Relaxed structures from a DFT study of an O vacancy in a stack of amorphous HfO2 between Pt(111) electrodes

They can include metastable forms and reference structures, such as a clean host or a free molecule. Learned potentials proposed many of the starting structures, and made any amorphous part.

A periodic cell (Hf46O91Pt75), relaxed in r2SCAN:
212
Lattice="10.0476 0 0 0.3865 10.0402 0 -0.5314 -0.224 28.2501" pbc="T T T"
Pt 2.769 3.083 0.028
Pt 9.059 7.213 0.035
Pt 4.295 8.478 0.004
Pt 7.532 1.87 0.089
Pt 5.519 3.751 0.106
Pt 6.283 6.412 0.109
Pt 7.1 9.25 0.053
Pt 9.82 9.867 0.07
Pt 4.64 1.161 0.184
Pt 3.569 5.77 0.152
Pt 9.779 4.124 2.122
Pt 1.6 2.077 2.33
Pt 7.084 3.481 2.281
Pt 7.832 6.121 2.275
Pt 0.494 6.77 2.348
Pt 5.887 8.131 2.288
Pt 8.585 8.792 2.321
Pt 3.518 0.065 2.399
Pt 6.293 0.79 2.36
Pt 9.031 1.417 2.355
Pt 4.289 2.781 2.412
Pt 2.38 4.776 2.351
Pt 5.091 5.453 2.408
Pt 3.174 7.477 2.359
Pt 1.245 9.422 2.408
Pt 5.912 2.37 4.539
Pt 8.621 3.073 4.501
Pt 6.683 5.062 4.543
Pt 7.864 0.34 4.607
Pt 0.493 1.067 4.646
Pt 3.161 1.711 4.631
Pt 1.211 3.785 4.56
Pt 3.905 4.429 4.62
Pt 9.371 5.726 4.594
Pt 4.706 7.078 4.628
Pt 7.444 7.706 4.59
Pt 5.506 9.693 4.559
Pt 1.974 6.432 4.698
Pt 10.121 8.39 4.682
Pt 2.739 9.049 4.715
Pt 5.539 3.956 6.733
Pt 4.782 1.251 6.753
Pt 7.484 1.971 6.787
Pt 2.767 3.372 6.824
Pt 8.217 4.694 6.835
Pt 6.277 6.65 6.844
Pt 7.115 9.322 6.844
Pt 2.023 0.669 6.908
Pt 0.076 2.713 6.864
Pt 3.554 6.03 6.924
Pt 8.992 7.369 6.925
Pt 4.356 8.668 6.895
Pt 9.398 0.006 6.96
Pt 0.834 5.355 7.029
Pt 1.586 8.026 7.109
Pt 4.385 2.848 8.942
Pt 3.64 0.305 9.148
Pt 6.313 0.898 9.103
Pt 1.68 2.364 9.146
Pt 7.098 3.527 9.086
Pt 5.241 5.531 9.05
Pt 2.382 5.04 9.218
Pt 7.851 6.368 9.203
Pt 5.942 8.311 9.183
Pt 8.978 1.622 9.259
Pt 9.71 4.317 9.29
Pt 3.211 7.742 9.256
Pt 0.454 7.087 9.418
Pt 8.605 9.018 9.44
Pt 1.282 9.812 9.353
O 5.285 4.793 11.05
O 9.278 4.335 11.344
O 2.809 5.144 11.26
O 3.231 7.892 11.367
O 0.967 0.214 11.532
Hf 3.811 3.24 11.463
Hf 4.836 6.742 11.578
O 10.003 6.891 11.607
Hf 8.938 0.885 11.839
Hf 7.177 4.165 11.756
O 3.732 1.068 11.895
Hf 7.992 8.018 12.029
O 5.865 8.373 12.109
O 7.146 0.019 12.211
Hf 0.94 5 12.223
Hf 1.401 8.262 12.155
O 7.087 6.147 12.32
O 7.891 2.467 12.534
O 2.115 3.197 12.614
O 5.329 3.094 12.758
Hf 5.235 0.181 13.076
O 9.657 9.063 13.058
Hf 1.989 1.231 13.201
O 0.024 1.77 13.301
O 1.837 6.573 13.389
O 4.716 6.308 13.586
O 2.351 9.131 13.789
O -0.038 4.558 13.984
O 7.084 4.276 14.106
O 7.785 7.796 14.133
O 3.89 1.509 14.303
Hf 8.728 2.843 14.417
Hf 6.64 6.22 14.524
O 6.418 1.074 14.589
Hf 3.332 7.433 14.622
O 4.791 9.034 14.558
Hf 5.463 2.839 14.799
Hf 9.263 8.86 15.183
O 1.695 1.33 15.293
O 8.827 0.949 15.405
O 0.222 7.215 15.591
Hf 0.717 5.366 15.748
O 2.67 5.761 15.819
Hf 3.351 0.267 15.914
O 5.372 6.701 16.093
O 7.21 2.937 16.18
O 9.76 3.4 16.162
O 4.546 3.82 16.26
O 7.787 5.954 16.292
O 3.095 8.346 16.45
O 7.648 8.927 16.578
Hf 7.109 0.936 16.769
O 4.95 1.222 16.751
O 0.404 9.412 16.835
Hf 0.421 1.451 16.911
Hf 4.067 5.585 17.313
Hf 8.279 4.346 17.468
O 2.134 0.491 17.66
O 0.235 5.213 17.735
Hf 6.829 7.329 17.707
O 8.722 1.428 17.908
Hf 1.69 8.419 18
O 6.097 4.421 18.171
Hf 4.854 2.745 18.274
O 3.254 4.039 18.419
O 1.005 2.68 18.551
O 2.495 6.474 18.58
O 5.053 6.929 18.663
O 6.535 1.483 18.788
O 7.884 6.106 18.902
O 4.134 1.06 19.308
O 8.366 3.709 19.32
Hf 1.447 4.564 19.401
O 7.276 8.523 19.359
O 0.283 7.974 19.516
Hf 2.176 1.3 19.648
O 2.764 8.909 19.638
O 0.26 0.482 19.84
Hf 8.628 1.772 19.957
Hf 5.789 0.09 20.207
Hf 6.595 4.595 20.2
O 4.971 3.443 20.315
Hf 3.696 7.127 20.31
Hf 8.736 7.245 20.485
O 2.34 2.995 20.77
O 0.108 5.439 20.856
O 2.642 5.445 21.007
O 7.486 0.667 21.169
O 5.043 8.573 21.191
Hf 1.218 9.06 21.197
O -0.161 2.597 21.314
O 5.116 5.85 21.253
O 7.362 3.161 21.423
O 7.65 5.771 21.549
O 2.292 0.526 21.616
O 5.087 1.093 21.803
Hf 3.807 3.918 21.99
O 2.607 7.747 22.027
O 0.02 7.696 22.101
O 7.737 8.268 22.149
Hf 9.007 4.22 22.272
Hf 6.166 7.123 22.448
O 0.004 0.131 22.702
Hf 1.365 6.121 22.746
Hf 1.127 1.915 22.752
Hf 3.845 -0.121 22.931
Hf 6.651 1.832 22.97
O 0.985 4.05 23.027
O 3.013 2.526 23.304
O 5.535 3.605 23.262
O 9.391 5.714 23.641
O 8.516 2.847 23.683
O 3.065 5.209 23.69
O 5.164 8.315 23.788
Hf 9.172 8.81 23.754
O 7.718 0.443 24.064
O 6.253 6.076 24.117
O 5.042 0.896 24.191
O 2.367 -0.08 24.273
O 0.922 7.482 24.567
O 0.809 2.227 24.818
Hf 2.29 3.735 24.923
O 8.078 7.703 25.134
Hf 5.956 4.364 25.163
Hf 8.938 1.663 25.326
O 0.077 9.833 25.414
O 6.792 2.421 25.458
Hf 9.325 6.09 25.586
Hf 5.848 7.677 25.573
O 4.182 3.274 25.717
Hf 1.924 8.885 25.655
O 0.96 4.932 25.942
O 7.868 4.747 25.965
Hf 5.218 1.381 26.063
O 3.833 8.21 26.183
O 6.317 9.509 26.324
O 5.322 5.901 26.395
Pt -0.425 2.188 28.002
Pt 7.844 4.307 28.064
Pt 0.47 4.872 28.087
Pt 1.488 0.237 28.204
Pt 1.098 7.612 28.204

A periodic cell (Hf46O91Pt75), relaxed in HSE06:
212
Lattice="10.0476 0 0 0.3865 10.0402 0 -0.5314 -0.224 28.2501" pbc="T T T"
Pt 2.085 0.337 0.038
Pt 1.68 7.73 0.019
Pt 4.337 8.351 0.011
Pt 7.13 9.155 0.05
Pt 7.611 1.771 0.057
Pt 2.818 2.933 0.081
Pt 5.62 3.633 0.104
Pt 6.342 6.283 0.099
Pt 9.114 7.09 0.061
Pt 9.874 9.746 0.14
Pt 4.715 1.058 0.228
Pt 3.626 5.621 0.168
Pt 9.757 4.078 2.047
Pt 7.091 3.387 2.283
Pt 2.353 4.735 2.302
Pt 7.817 6.006 2.261
Pt 5.917 8.054 2.293
Pt 8.589 8.666 2.315
Pt 6.373 0.734 2.384
Pt 9.04 1.327 2.373
Pt 1.561 1.996 2.358
Pt 4.271 2.711 2.421
Pt 5.088 5.359 2.392
Pt 0.519 6.73 2.395
Pt 3.241 7.451 2.391
Pt 3.574 0.034 2.485
Pt 1.273 9.341 2.498
Pt 8.588 3.062 4.483
Pt 1.181 3.842 4.489
Pt 6.644 5.041 4.51
Pt 7.879 0.337 4.636
Pt 5.843 2.328 4.559
Pt 3.857 4.465 4.58
Pt 9.341 5.718 4.581
Pt 4.723 7.086 4.626
Pt 7.473 7.69 4.586
Pt 5.502 9.656 4.607
Pt 0.517 1.105 4.678
Pt 3.137 1.716 4.674
Pt 1.949 6.465 4.72
Pt 10.102 8.4 4.741
Pt 2.706 9.04 4.818
Pt 5.504 4.034 6.693
Pt 4.751 1.261 6.801
Pt 7.439 2.041 6.79
Pt 0.04 2.826 6.81
Pt 2.741 3.491 6.769
Pt 8.17 4.804 6.803
Pt 6.236 6.731 6.839
Pt 7.1 9.381 6.84
Pt 3.509 6.109 6.926
Pt 8.984 7.471 6.939
Pt 9.412 0.121 6.976
Pt 2.026 0.734 6.981
Pt 4.289 8.692 6.969
Pt 0.789 5.431 7.059
Pt 1.532 8.073 7.228
Pt 4.357 2.975 8.887
Pt 7.088 3.665 9.022
Pt 5.23 5.642 9.044
Pt 1.661 2.517 9.07
Pt 3.664 0.462 9.228
Pt 6.312 1.056 9.15
Pt 8.961 1.771 9.229
Pt 2.313 5.192 9.247
Pt 7.826 6.535 9.192
Pt 5.943 8.485 9.177
Pt 9.675 4.489 9.307
Pt 0.892 -0.059 9.4
Pt 3.219 7.889 9.351
Pt 8.588 9.166 9.419
Pt 0.454 7.258 9.5
O 5.261 4.843 11
O 9.229 4.411 11.32
O 2.795 5.205 11.252
Hf 3.777 3.294 11.42
O 3.24 7.96 11.418
O 0.922 0.294 11.484
Hf 4.83 6.771 11.605
O 9.943 6.957 11.564
Hf 7.141 4.216 11.734
Hf 8.895 0.943 11.813
O 3.684 1.125 11.871
Hf 7.962 8.07 12.021
Hf 1.351 8.33 12.091
O 5.851 8.419 12.099
O 7.117 0.063 12.204
Hf 0.909 5.054 12.193
O 7.027 6.201 12.299
O 7.867 2.518 12.514
O 2.075 3.254 12.573
O 5.291 3.135 12.72
Hf 5.197 0.227 13.048
O 9.628 9.115 13.03
Hf 1.961 1.291 13.19
O -0.004 1.809 13.285
O 1.764 6.653 13.332
O 4.687 6.372 13.613
O 2.283 9.202 13.737
O 7.058 4.32 14.034
O 9.963 4.656 13.957
O 7.814 7.791 14.132
O 3.856 1.563 14.286
Hf 8.72 2.914 14.393
Hf 6.648 6.234 14.546
O 4.72 9.082 14.522
O 6.356 1.066 14.572
Hf 3.24 7.508 14.554
Hf 5.454 2.881 14.768
Hf 9.243 8.908 15.185
O 1.688 1.349 15.294
O 8.813 0.973 15.391
O 0.262 7.328 15.684
Hf 0.632 5.429 15.758
O 2.599 5.809 15.756
Hf 3.355 0.309 15.901
O 7.221 2.948 16.043
O 9.818 3.424 16.09
O 5.443 6.741 16.127
O 4.612 3.956 16.204
O 7.852 5.863 16.295
O 3.056 8.37 16.407
O 7.638 8.955 16.58
Hf 7.099 0.984 16.727
O 4.945 1.32 16.726
Hf 0.426 1.484 16.899
O 0.3 9.508 16.928
Hf 4.006 5.646 17.222
Hf 8.343 4.196 17.545
O 2.137 0.475 17.642
O 0.254 5.174 17.749
Hf 6.873 7.277 17.701
O 8.684 1.836 17.833
Hf 1.65 8.452 17.982
O 6.29 4.181 18.215
Hf 4.857 2.747 18.334
O 3.321 4.1 18.384
O 1.096 2.671 18.513
O 2.485 6.498 18.555
O 5.085 6.82 18.646
O 6.57 1.339 18.761
O 7.881 6.048 18.922
O 4.153 1.036 19.31
Hf 1.494 4.542 19.395
O 7.282 8.451 19.375
O 8.522 3.76 19.487
O 0.273 7.948 19.52
Hf 2.186 1.261 19.645
O 2.753 8.89 19.62
O 0.237 0.452 19.758
Hf 8.641 1.759 19.963
Hf 5.821 0.035 20.221
Hf 6.637 4.561 20.225
O 5.005 3.405 20.324
Hf 3.713 7.096 20.278
Hf 8.732 7.203 20.497
O 2.399 2.982 20.7
O 0.178 5.414 20.9
O 2.689 5.41 20.988
O 7.506 0.629 21.161
O 5.147 5.824 21.236
O 5.038 8.529 21.188
Hf 1.206 9.023 21.175
O -0.106 2.512 21.312
O 7.373 3.104 21.449
O 2.263 0.496 21.612
O 7.683 5.728 21.579
O 5.113 1.033 21.825
Hf 3.807 3.867 21.991
O 2.582 7.701 21.982
O 0.017 7.658 22.106
O 7.73 8.227 22.148
Hf 9.053 4.15 22.237
Hf 6.162 7.083 22.458
O -0.011 0.068 22.694
Hf 1.371 6.074 22.713
Hf 1.099 1.834 22.816
Hf 3.843 -0.147 22.942
Hf 6.657 1.79 23.005
O 1.016 3.977 23.023
O 3.007 2.457 23.291
O 5.531 3.564 23.258
O 8.604 2.733 23.648
O 9.429 5.628 23.634
O 3.07 5.15 23.675
O 5.152 8.277 23.787
Hf 9.172 8.757 23.761
O 7.715 0.379 24.089
O 6.211 6.039 24.13
O 5.029 0.84 24.224
O 2.343 -0.147 24.267
O 0.914 7.428 24.589
O 0.829 2.177 24.87
Hf 2.303 3.681 24.912
O 8.085 7.625 25.12
Hf 5.936 4.32 25.167
Hf 8.931 1.603 25.339
O 6.794 2.381 25.369
O 0.085 9.784 25.416
Hf 9.326 6.028 25.568
Hf 5.814 7.628 25.585
O 4.178 3.207 25.723
Hf 1.917 8.834 25.669
O 7.864 4.683 25.93
O 0.977 4.874 25.978
Hf 5.26 1.329 26.092
O 3.821 8.158 26.211
O 5.32 5.849 26.416
O 6.321 9.437 26.357
Pt -0.365 2.047 28.031
Pt 7.974 4.217 27.975
Pt 0.569 4.749 28.037

A periodic cell (Hf46O91Pt75), relaxed in HSE06:
212
Lattice="10.0476 0 0 0.3865 10.0402 0 -0.5314 -0.224 28.2501" pbc="T T T"
Pt 2.808 2.984 0.021
Pt 1.664 7.783 0.009
Pt 4.348 8.388 0.017
Pt 7.113 9.237 0.044
Pt 6.347 6.283 0.11
Pt 9.096 7.196 0.078
Pt 9.866 9.797 0.091
Pt 4.646 1.078 0.21
Pt 5.496 3.67 0.157
Pt 3.648 5.708 0.183
Pt 9.733 4.144 2.101
Pt 8.928 1.477 2.172
Pt 6.303 0.807 2.312
Pt 1.493 2.042 2.301
Pt 7.019 3.462 2.303
Pt 2.347 4.778 2.301
Pt 7.801 6.078 2.301
Pt 5.898 8.124 2.284
Pt 8.572 8.777 2.307
Pt 4.198 2.746 2.425
Pt 5.085 5.428 2.444
Pt 0.493 6.771 2.414
Pt 3.208 7.491 2.417
Pt 3.502 0.074 2.464
Pt 1.223 9.394 2.463
Pt 7.801 0.39 4.539
Pt 5.77 2.347 4.545
Pt 8.55 3.084 4.471
Pt 1.177 3.863 4.493
Pt 0.384 1.137 4.559
Pt 3.02 1.742 4.644
Pt 3.856 4.481 4.602
Pt 6.652 5.058 4.565
Pt 9.338 5.728 4.615
Pt 4.712 7.125 4.642
Pt 7.448 7.731 4.578
Pt 5.45 9.708 4.571
Pt 1.954 6.482 4.737
Pt 10.059 8.413 4.728
Pt 2.635 9.082 4.806
Pt 7.416 2.048 6.74
Pt 5.506 4.024 6.72
Pt 4.689 1.272 6.756
Pt 0.028 2.814 6.787
Pt 2.741 3.477 6.779
Pt 8.182 4.798 6.843
Pt 6.242 6.72 6.844
Pt 7.065 9.386 6.812
Pt 9.342 0.113 6.897
Pt 1.94 0.72 6.941
Pt 3.517 6.099 6.946
Pt 8.967 7.467 6.949
Pt 4.268 8.697 6.936
Pt 0.799 5.428 7.056
Pt 1.513 8.072 7.233
Pt 4.365 2.935 8.899
Pt 7.101 3.615 9.039
Pt 6.328 1.006 9.091
Pt 1.658 2.474 9.053
Pt 5.248 5.603 9.052
Pt 3.699 0.409 9.164
Pt 8.972 1.713 9.196
Pt 2.31 5.147 9.247
Pt 7.844 6.511 9.206
Pt 5.937 8.419 9.155
Pt 9.679 4.45 9.298
Pt 3.229 7.836 9.342
Pt 8.611 9.131 9.418
Pt 1.33 9.94 9.385
Pt 0.471 7.233 9.505
O 5.275 4.818 11.013
O 9.253 4.375 11.316
O 2.806 5.174 11.253
Hf 3.795 3.271 11.425
O 3.255 7.932 11.411
O 0.934 0.268 11.477
Hf 4.854 6.758 11.587
O 9.963 6.926 11.572
Hf 7.163 4.192 11.723
Hf 8.91 0.919 11.794
O 3.7 1.103 11.881
Hf 7.98 8.049 12.007
Hf 1.369 8.305 12.087
O 5.871 8.396 12.12
O 7.135 0.043 12.2
Hf 0.927 5.028 12.187
O 7.05 6.176 12.301
O 7.882 2.496 12.508
O 2.089 3.226 12.577
O 5.306 3.108 12.731
Hf 5.215 0.206 13.042
O 9.647 9.092 13.029
Hf 1.976 1.264 13.182
O 0.007 1.782 13.277
O 1.781 6.625 13.342
O 4.708 6.348 13.608
O 2.308 9.173 13.734
O 7.069 4.295 14.049
O -0.073 4.628 13.956
O 7.843 7.764 14.132
O 3.872 1.539 14.294
Hf 8.733 2.883 14.383
Hf 6.663 6.214 14.529
O 4.744 9.059 14.529
O 6.381 1.058 14.568
Hf 3.265 7.477 14.55
Hf 5.466 2.853 14.772
Hf 9.264 8.88 15.177
O 1.699 1.32 15.289
O 8.83 0.948 15.391
Hf 0.651 5.406 15.745
O 0.293 7.31 15.7
O 2.621 5.772 15.759
Hf 3.371 0.281 15.895
O 7.232 2.924 16.058
O 9.827 3.402 16.091
O 5.449 6.686 16.13
O 4.601 3.876 16.258
O 7.87 5.854 16.296
O 3.075 8.341 16.407
O 7.651 8.926 16.572
Hf 7.12 0.954 16.727
O 4.969 1.269 16.726
Hf 0.439 1.463 16.893
O 0.31 9.487 16.936
Hf 4.01 5.608 17.238
Hf 8.352 4.184 17.524
O 2.137 0.452 17.641
O 0.267 5.159 17.744
Hf 6.88 7.253 17.692
O 8.705 1.788 17.839
Hf 1.664 8.417 17.963
O 6.295 4.192 18.203
Hf 4.874 2.74 18.295
O 3.307 4.066 18.414
O 1.098 2.649 18.535
O 2.489 6.471 18.558
O 5.093 6.788 18.657
O 6.581 1.351 18.762
O 7.889 6.045 18.933
O 4.164 1.019 19.272
Hf 1.471 4.531 19.399
O 7.279 8.449 19.356
O 8.542 3.749 19.457
O 0.279 7.959 19.522
Hf 2.21 1.234 19.635
O 2.761 8.867 19.608
O 0.254 0.489 19.835
Hf 8.636 1.771 19.962
Hf 5.799 0.009 20.178
Hf 6.641 4.57 20.206
O 4.997 3.409 20.309
Hf 3.72 7.068 20.286
Hf 8.75 7.194 20.506
O 2.32 2.922 20.795
O 0.16 5.412 20.916
O 2.69 5.376 20.977
O 7.474 0.626 21.147
O 5.052 8.5 21.195
Hf 1.233 9.008 21.18
O 5.151 5.802 21.265
O 7.366 3.111 21.408
O -0.246 2.488 21.471
O 2.333 0.443 21.609
O 7.684 5.719 21.59
O 5.067 1.021 21.765
Hf 3.84 3.864 22.001
O 2.595 7.671 21.983
O 0.027 7.667 22.114
O 7.742 8.227 22.144
Hf 8.993 4.166 22.363
Hf 6.185 7.068 22.477
O 0.067 0.062 22.709
Hf 1.188 1.842 22.736
Hf 1.36 6.062 22.708
Hf 6.662 1.752 22.861
Hf 3.888 -0.168 22.957
O 0.983 3.987 23.039
O 3.043 2.478 23.316
O 5.545 3.513 23.279
O 3.061 5.146 23.662
O 9.444 5.678 23.672
O 5.189 8.263 23.809
Hf 9.202 8.789 23.766
O 8.204 2.994 23.867
O 7.784 0.485 24.025
O 6.235 5.994 24.137
O 5.144 0.869 24.173
O 2.444 -0.096 24.337
O 0.915 7.475 24.604
O 0.762 2.208 24.757
Hf 2.313 3.697 24.91
O 8.085 7.661 25.104
Hf 6.067 4.268 25.179
Hf 8.945 1.64 25.358
O 0.087 9.81 25.413
Hf 9.373 6.101 25.616
Hf 5.834 7.59 25.613
O 4.226 3.209 25.692
Hf 1.94 8.863 25.698
O 6.851 2.23 26.015
O 7.927 4.732 25.984
O 0.998 4.897 25.966
Hf 5.109 1.277 26.087
O 3.829 8.114 26.208
O 6.3 9.434 26.333
O 5.38 5.778 26.41
Pt -0.302 2.145 27.962
Pt 8.045 4.37 28.045
Pt 0.629 4.829 28.046
Pt 1.528 0.155 28.228
Pt 7.135 1.771 28.158

A periodic cell (Hf46O92Pt75), relaxed in HSE06:
213
Lattice="10.0476 0 0 0.3865 10.0402 0 -0.5314 -0.224 28.2501" pbc="T T T"
Pt 2.049 0.376 0.038
Pt 1.647 7.764 0.035
Pt 4.305 8.391 0.007
Pt 7.083 9.201 0.042
Pt 7.568 1.831 0.096
Pt 2.787 2.97 0.088
Pt 5.549 3.68 0.138
Pt 6.294 6.324 0.107
Pt 9.075 7.144 0.086
Pt 9.84 9.783 0.125
Pt 4.68 1.095 0.201
Pt 3.588 5.666 0.184
Pt 9.749 4.103 2.068
Pt 7.067 3.418 2.295
Pt 2.338 4.744 2.326
Pt 7.787 6.02 2.27
Pt 5.892 8.069 2.275
Pt 8.557 8.689 2.322
Pt 3.549 0.047 2.45
Pt 6.339 0.76 2.362
Pt 9.012 1.349 2.372
Pt 1.536 2.005 2.366
Pt 4.241 2.721 2.427
Pt 5.046 5.381 2.421
Pt 0.491 6.74 2.401
Pt 3.21 7.467 2.403
Pt 1.241 9.352 2.477
Pt 5.828 2.315 4.55
Pt 8.574 3.042 4.49
Pt 1.157 3.819 4.506
Pt 6.612 5.003 4.519
Pt 7.845 0.306 4.61
Pt 3.828 4.441 4.621
Pt 9.314 5.689 4.583
Pt 4.698 7.065 4.632
Pt 7.441 7.648 4.575
Pt 5.493 9.647 4.555
Pt 0.472 1.072 4.662
Pt 3.112 1.704 4.661
Pt 1.929 6.451 4.728
Pt 10.078 8.37 4.733
Pt 2.694 9.037 4.774
Pt 5.469 3.956 6.719
Pt 4.726 1.218 6.771
Pt 7.413 1.969 6.779
Pt 0.008 2.763 6.816
Pt 2.707 3.428 6.789
Pt 8.14 4.72 6.804
Pt 6.217 6.647 6.83
Pt 7.07 9.316 6.803
Pt 9.374 0.053 6.947
Pt 1.991 0.67 6.938
Pt 3.49 6.06 6.941
Pt 8.956 7.4 6.926
Pt 4.294 8.65 6.906
Pt 0.758 5.374 7.05
Pt 1.522 8.024 7.172
Pt 4.312 2.86 8.92
Pt 7.062 3.556 9.027
Pt 6.27 0.947 9.126
Pt 1.621 2.387 9.051
Pt 5.206 5.521 9.055
Pt 5.915 8.38 9.14
Pt 3.624 0.326 9.168
Pt 8.926 1.656 9.211
Pt 2.318 5.048 9.22
Pt 7.793 6.419 9.155
Pt 9.65 4.365 9.313
Pt 3.177 7.743 9.276
Pt 1.235 9.837 9.35
Pt 8.545 9.057 9.356
Pt 0.398 7.111 9.45
O 5.298 4.773 11.016
O 2.807 5.054 11.19
O 9.273 4.328 11.326
O 3.253 7.871 11.299
O 0.919 0.161 11.366
Hf 3.855 3.17 11.496
O 9.969 6.869 11.496
Hf 4.87 6.731 11.632
Hf 8.976 0.855 11.848
Hf 7.184 4.141 11.837
O 3.748 1.063 11.947
Hf 7.945 8.003 12.136
Hf 1.382 8.227 12.051
O 5.86 8.412 12.053
O 7.161 0.02 12.204
Hf 0.988 4.947 12.221
O 6.991 6.144 12.3
O 7.974 2.431 12.555
O 2.183 3.173 12.633
O 5.439 3.041 12.727
O 9.65 9.026 12.964
Hf 5.269 0.215 13.127
O 0.125 1.697 13.28
O 1.837 6.557 13.261
Hf 2.095 1.201 13.379
O 4.647 6.458 13.588
O 2.21 9.118 13.683
O 7.272 4.279 14.017
O 0.105 4.498 13.991
O 7.767 7.752 14.146
O 3.991 1.569 14.362
Hf 8.844 2.828 14.436
O 4.651 9.113 14.501
Hf 6.518 6.131 14.639
Hf 3.223 7.537 14.617
O 6.403 0.934 14.717
Hf 5.571 2.899 14.841
Hf 9.378 8.866 15.156
O 8.922 0.95 15.374
O 1.846 1.269 15.385
O 0.327 7.183 15.474
O 5.081 4.638 15.586
Hf 0.799 5.35 15.767
O 2.719 5.815 15.815
O 7.331 2.922 16.122
O 5.414 7.042 16.143
Hf 3.71 0.254 16.168
O 9.823 3.412 16.189
O 7.736 6.02 16.306
O 3.106 8.399 16.452
O 7.99 8.918 16.575
O 4.923 1.943 16.671
Hf 7.021 0.868 16.806
O 0.527 9.386 16.784
Hf 0.451 1.414 16.9
Hf 4.244 5.673 17.239
Hf 8.26 4.423 17.417
O 5.73 9.563 17.381
Hf 6.767 7.655 17.637
O 2.176 0.492 17.735
O 0.247 5.261 17.733
O 8.724 1.309 17.903
Hf 1.763 8.44 18.014
O 3.297 4.061 18.139
O 6.042 4.422 18.107
Hf 4.833 2.778 18.534
O 0.989 2.697 18.57
O 2.552 6.495 18.584
O 5.097 6.888 18.732
O 6.552 1.576 18.851
O 7.809 6.187 18.9
O 8.347 3.745 19.26
Hf 1.517 4.608 19.338
O 4.103 1.101 19.365
O 0.337 7.974 19.534
O 7.39 8.593 19.451
Hf 2.123 1.324 19.671
O 2.792 8.916 19.696
O 0.25 0.482 19.878
Hf 8.619 1.806 19.897
Hf 5.785 0.085 20.125
Hf 6.648 4.734 20.143
Hf 3.743 7.141 20.307
O 5.017 3.569 20.401
Hf 8.734 7.292 20.425
O 2.426 3.068 20.679
O 0.168 5.403 20.85
O 2.677 5.475 21.004
O 7.471 0.725 21.152
O 5.077 8.583 21.223
Hf 1.236 9.055 21.206
O -0.157 2.569 21.339
O 5.147 5.892 21.318
O 7.38 3.247 21.394
O 7.699 5.825 21.545
O 2.28 0.559 21.649
O 5.084 1.08 21.762
Hf 3.82 3.959 22.029
O 0.031 7.69 22.103
O 2.619 7.757 22.059
Hf 9.026 4.224 22.245
O 7.764 8.305 22.206
Hf 6.202 7.148 22.488
O 0.02 0.109 22.749
Hf 1.373 6.125 22.672
Hf 1.105 1.899 22.792
Hf 3.869 -0.125 22.904
Hf 6.677 1.827 22.852
O 0.995 4.043 23.038
O 2.997 2.544 23.306
O 5.547 3.578 23.295
O 9.414 5.706 23.639
O 8.46 2.887 23.701
O 3.055 5.218 23.698
Hf 9.167 8.818 23.747
O 5.165 8.316 23.823
O 7.73 0.486 24.05
O 5.086 0.896 24.155
O 6.245 6.069 24.154
O 2.412 -0.074 24.309
O 0.884 7.502 24.616
O 0.781 2.248 24.841
Hf 2.278 3.748 24.901
Hf 5.971 4.335 25.177
O 8.073 7.699 25.155
Hf 8.888 1.679 25.315
O -0.322 -0.18 25.456
Hf 9.329 6.105 25.548
O 6.791 2.394 25.631
Hf 5.822 7.651 25.597
O 4.164 3.253 25.727
Hf 1.906 8.916 25.652
Hf 5.17 1.358 26.027
O 7.88 4.74 25.974
O 0.958 4.929 26.013
O 3.795 8.176 26.229
O 5.315 5.862 26.421
O 6.29 9.488 26.356
Pt 7.947 4.284 28.006
Pt -0.399 2.091 28.068
Pt 0.534 4.787 28.051
